Relaxed structures: NaAgF2

In NaAgF2, a fraction x of the Ag atoms was replaced by Au. Every composition used one cell of 12 atoms with 3 of these sites, and the atoms and the lattice relaxed.

NaAgF2 (C2/m), relaxed in PBEsol (our DFT code):
{"group": "C2/m", "cell": {"a": 5.645, "b": 3.261, "c": 6.803, "beta": 105.82}, "sites": [["Ag", "2d", 0, 0.5, 0.5], ["F", "4i", 0.1044, 0.5, 0.8106], ["Na", "2a", 0, 0, 0]]}

NaAgF2 (C2/m), relaxed in AM05 (SIESTA):
{"group": "C2/m", "cell": {"a": 5.757, "b": 3.322, "c": 6.855, "beta": 106.28}, "sites": [["Ag", "2d", 0, 0.5, 0.5], ["F", "4i", 0.104, 0.5, 0.8121], ["Na", "2a", 0, 0, 0]]}

Na3Ag2AuF6 (C2/m), relaxed in AM05 (SIESTA):
{"group": "C2/m", "cell": {"a": 5.719, "b": 9.902, "c": 6.851, "beta": 106.04}, "sites": [["Ag", "4h", 0, 0.1625, 0.5], ["Au", "2d", 0, 0.5, 0.5], ["F", "4i", 0.0988, 0.5, 0.8051], ["F", "8j", 0.1077, 0.1646, 0.8151], ["Na", "2a", 0, 0, 0], ["Na", "4g", 0, 0.3298, 0]]}

Na3AgAu2F6 (C2/m), relaxed in r2SCAN (our DFT code):
{"group": "C2/m", "cell": {"a": 5.636, "b": 9.724, "c": 6.794, "beta": 105.96}, "sites": [["Ag", "2d", 0, 0.5, 0.5], ["Au", "4h", 0, 0.1682, 0.5], ["F", "4i", 0.112, 0.5, 0.8215], ["F", "8j", 0.1019, 0.1683, 0.8079], ["Na", "2a", 0, 0, 0], ["Na", "4g", 0, 0.3358, 0]]}

NaAuF2 (R-3m), relaxed in PBEsol (our DFT code):
{"group": "R-3m", "cell": {"a": 3.256, "c": 19.438}, "sites": [["Au", "3b", 0, 0, 0.5], ["F", "6c", 0, 0, 0.396], ["Na", "3a", 0, 0, 0]]}

NaAuF2 (R-3m), relaxed in r2SCAN (our DFT code):
{"group": "R-3m", "cell": {"a": 3.265, "c": 19.416}, "sites": [["Au", "3b", 0, 0, 0.5], ["F", "6c", 0, 0, 0.3954], ["Na", "3a", 0, 0, 0]]}

NaAuF2 (started in R-3m), relaxed in AM05 (SIESTA):
{"group": "C2/m", "cell": {"a": 5.685, "b": 3.285, "c": 6.807, "beta": 106.24}, "sites": [["Au", "2d", 0, 0.5, 0.5], ["F", "4i", 0.1039, 0.5, 0.8128], ["Na", "2a", 0, 0, 0]]}
